Relaxed surfaces of Cu2ZrIn (Fm-3m)

Miller indices refer to the conventional cell with roughly a = 6.4 Å. A slab's termination, or an adsorbate's site, needn't be the most stable one. Unless it was free, the lattice is the bulk crystal's, which may come from another functional.

A (110) slab (14 Cu, 7 In and 7 Zr atoms), relaxed in r2SCAN:
28
Lattice="4.5159 0 0 0 6.3864 0 0 0 28.5476" pbc="T T F"
In 0 3.193 7.329
Cu 2.258 1.509 7.523
Cu 2.258 4.877 7.523
Zr 0 0 7.585
Cu 0 1.643 9.719
Zr 2.258 3.193 9.745
Cu 0 4.744 9.719
In 2.258 0 9.799
Zr 0 0 11.996
Cu 2.258 1.616 12.028
In 0 3.193 12.003
Cu 2.258 4.771 12.028
In 2.258 0 14.274
Cu 0 1.594 14.274
Zr 2.258 3.193 14.274
Cu 0 4.793 14.274
Cu 2.258 1.616 16.52
In 0 3.193 16.544
Cu 2.258 4.771 16.52
Zr 0 0 16.551
In 2.258 0 18.749
Cu 0 1.643 18.829
Zr 2.258 3.193 18.803
Cu 0 4.744 18.829
Zr 0 0 20.962
Cu 2.258 1.509 21.024
Cu 2.258 4.877 21.024
In 0 3.193 21.219

A (331) slab (28 Cu, 14 In and 14 Zr atoms), relaxed in r2SCAN:
56
Lattice="9.0317 0 0 2.2579 9.8421 0 0 0 25.2559" pbc="T T F"
In 4.526 2.956 7.63
Cu 2.24 1.438 8.077
Cu 6.789 1.423 8.086
Zr 4.502 0.033 8.358
Zr 2.263 9.78 8.39
Cu 9.008 8.416 8.547
Cu 4.528 8.298 8.583
Cu 4.523 5.427 8.76
In 2.186 6.723 8.841
In 6.838 6.761 8.862
Cu 9.028 5.104 9.324
Cu 9.022 2.391 9.424
Zr 2.36 3.704 9.616
Zr 6.661 3.718 9.636
Cu 4.515 2.016 10.282
In 2.241 0.521 10.528
In 6.795 0.533 10.537
Cu 2.284 8.719 10.858
Cu 6.764 8.834 10.855
Zr 4.532 7.21 11.092
Zr 9.024 7.259 11.098
Cu 2.229 5.695 11.521
Cu 6.807 5.712 11.603
In 9.032 4.11 11.833
In 4.511 4.214 11.877
Cu 2.319 2.686 12.228
Cu 6.71 2.666 12.219
Zr 9.041 1.08 12.493
Zr 4.507 0.992 12.763
Cu 4.455 9.228 13.028
Cu 9.095 9.248 13.037
In 2.263 7.7 13.379
In 6.773 7.805 13.423
Cu 4.544 6.219 13.735
Cu 8.999 6.202 13.653
Zr 2.242 4.704 14.164
Zr 6.782 4.655 14.158
Cu 9.042 3.08 14.401
Cu 4.49 3.195 14.398
In 6.753 1.539 14.719
In 2.275 1.551 14.727
Cu 9.032 0.056 14.974
Zr 4.413 8.21 15.64
Zr 9.145 8.196 15.62
Cu 6.784 9.523 15.832
Cu 6.777 6.81 15.932
In 4.587 5.192 16.415
In 8.967 5.153 16.394
Cu 2.251 6.487 16.496
Cu 6.797 3.498 16.708
Cu 2.246 3.616 16.673
Zr 9.045 2.039 16.898
Zr 4.511 2.134 16.866
Cu 2.276 0.634 17.179
Cu 6.759 0.649 17.17
In 2.248 8.958 17.626

A (111) slab (8 Cu, 4 In and 4 Zr atoms), relaxed in r2SCAN with the first 6 atoms held:
16
Lattice="4.5159 0 0 -2.2579 3.9108 0 0 0 28.8269" pbc="T T F"
Cu 0 0 12.109
Zr 0 2.607 13.031
Cu 2.258 1.304 13.953
In 0 0 14.874
Cu 0 2.607 15.796
Zr 2.258 1.304 16.718
In 0 2.607 7.644
Cu 2.258 1.304 8.281
Zr 0 0 9.265
Cu 0 2.607 10.377
In 2.258 1.304 11.134
Cu 0 0 17.603
In 0 2.607 18.497
Zr 0 0 20.276
Cu 2.258 1.304 21.135
Cu 0 2.607 21.134

A (100) slab (10 Cu, 5 In and 5 Zr atoms), relaxed in r2SCAN with the first 8 atoms held:
20
Lattice="4.5159 0 0 0 4.5159 0 0 0 29.3694" pbc="T T F"
Cu 2.258 0 12.29
Cu 0 2.258 12.29
Zr 0 0 13.886
In 2.258 2.258 13.886
Cu 2.258 0 15.483
Cu 0 2.258 15.483
In 0 0 17.08
Zr 2.258 2.258 17.08
In 2.258 2.258 7.371
Zr 0 0 7.565
Cu 2.258 0 9.047
Cu 0 2.258 9.047
In 0 0 10.682
Zr 2.258 2.258 10.707
Cu 2.258 0 18.644
Cu 0 2.258 18.644
Zr 0 0 20.208
In 2.258 2.258 20.356
Cu 2.258 0 21.784
Cu 0 2.258 21.784

A (110) slab (8 Cu, 4 In and 4 Zr atoms), relaxed in RPBE:
16
Lattice="4.5981 0 0 0 6.5027 0 0 0 21.8972" pbc="T T F"
In 0 3.251 7.301
Cu 2.299 1.523 7.506
Cu 2.299 4.98 7.506
Zr 0 0 7.583
Cu 0 1.653 9.747
Cu 0 4.85 9.747
Zr 2.299 3.251 9.79
In 2.299 0 9.86
In 0 3.251 12.038
Zr 0 0 12.107
Cu 2.299 1.598 12.15
Cu 2.299 4.904 12.15
Zr 2.299 3.251 14.315
Cu 0 1.728 14.391
Cu 0 4.775 14.391
In 2.299 0 14.596

A (110) slab with N added as an adsorbate (16 Cu, 8 In, 1 N and 8 Zr atoms), relaxed in RPBE with the first 16 atoms held:
33
Lattice="4.5981 6.5027 0 -4.5981 6.5027 0 0 0 21.8972" pbc="T T F"
In 0 3.251 6.051
In 0 9.754 6.051
Zr 0 0 6.333
Cu -2.299 4.98 6.256
Cu 2.299 4.98 6.256
Zr 0 6.503 6.333
Cu -2.299 8.026 6.256
Cu 2.299 8.026 6.256
Cu 0 1.653 8.497
Zr -2.299 3.251 8.54
Zr 2.299 3.251 8.54
Cu 0 4.85 8.497
Cu 0 8.156 8.497
Cu 0 11.352 8.497
In -2.299 6.503 8.61
In 2.299 6.503 8.61
In 0 3.25 10.691
In 0 9.753 10.845
Zr 0 0.049 10.928
Cu -2.332 4.864 10.88
Cu 2.332 4.864 10.88
Zr 0 6.454 10.935
Cu -2.267 8.141 10.881
Cu 2.267 8.141 10.881
Zr -1.903 3.25 13.129
Zr 1.903 3.25 13.129
In -2.297 6.504 13.241
In 2.297 6.504 13.241
Cu 0 8.314 13.195
Cu 0 11.202 13.187
Cu 0 1.196 13.611
Cu 0 5.302 13.615
N 0 3.246 13.935

A (110) slab (16 Cu, 8 In and 8 Zr atoms), relaxed in RPBE with the first 16 atoms held:
32
Lattice="4.5981 6.5027 0 -4.5981 6.5027 0 0 0 21.8972" pbc="T T F"
In 0 3.251 6.051
In 0 9.754 6.051
Zr 0 0 6.333
Cu -2.299 4.98 6.256
Cu 2.299 4.98 6.256
Zr 0 6.503 6.333
Cu -2.299 8.026 6.256
Cu 2.299 8.026 6.256
Cu 0 1.653 8.497
Zr -2.299 3.251 8.54
Zr 2.299 3.251 8.54
Cu 0 4.85 8.497
Cu 0 8.156 8.497
Cu 0 11.352 8.497
In -2.299 6.503 8.61
In 2.299 6.503 8.61
Zr 0 -0.001 10.848
In 0 3.251 10.79
Zr 0 6.503 10.848
In 0 9.754 10.79
Cu -2.299 4.901 10.896
Cu 2.299 4.901 10.896
Cu -2.299 8.104 10.896
Cu 2.299 8.104 10.896
Cu 0 1.724 13.139
Zr -2.297 3.251 13.064
Zr 2.297 3.251 13.064
Cu 0 4.779 13.139
Cu 0 8.233 13.142
Cu 0 11.275 13.142
In -2.299 6.503 13.347
In 2.299 6.503 13.347
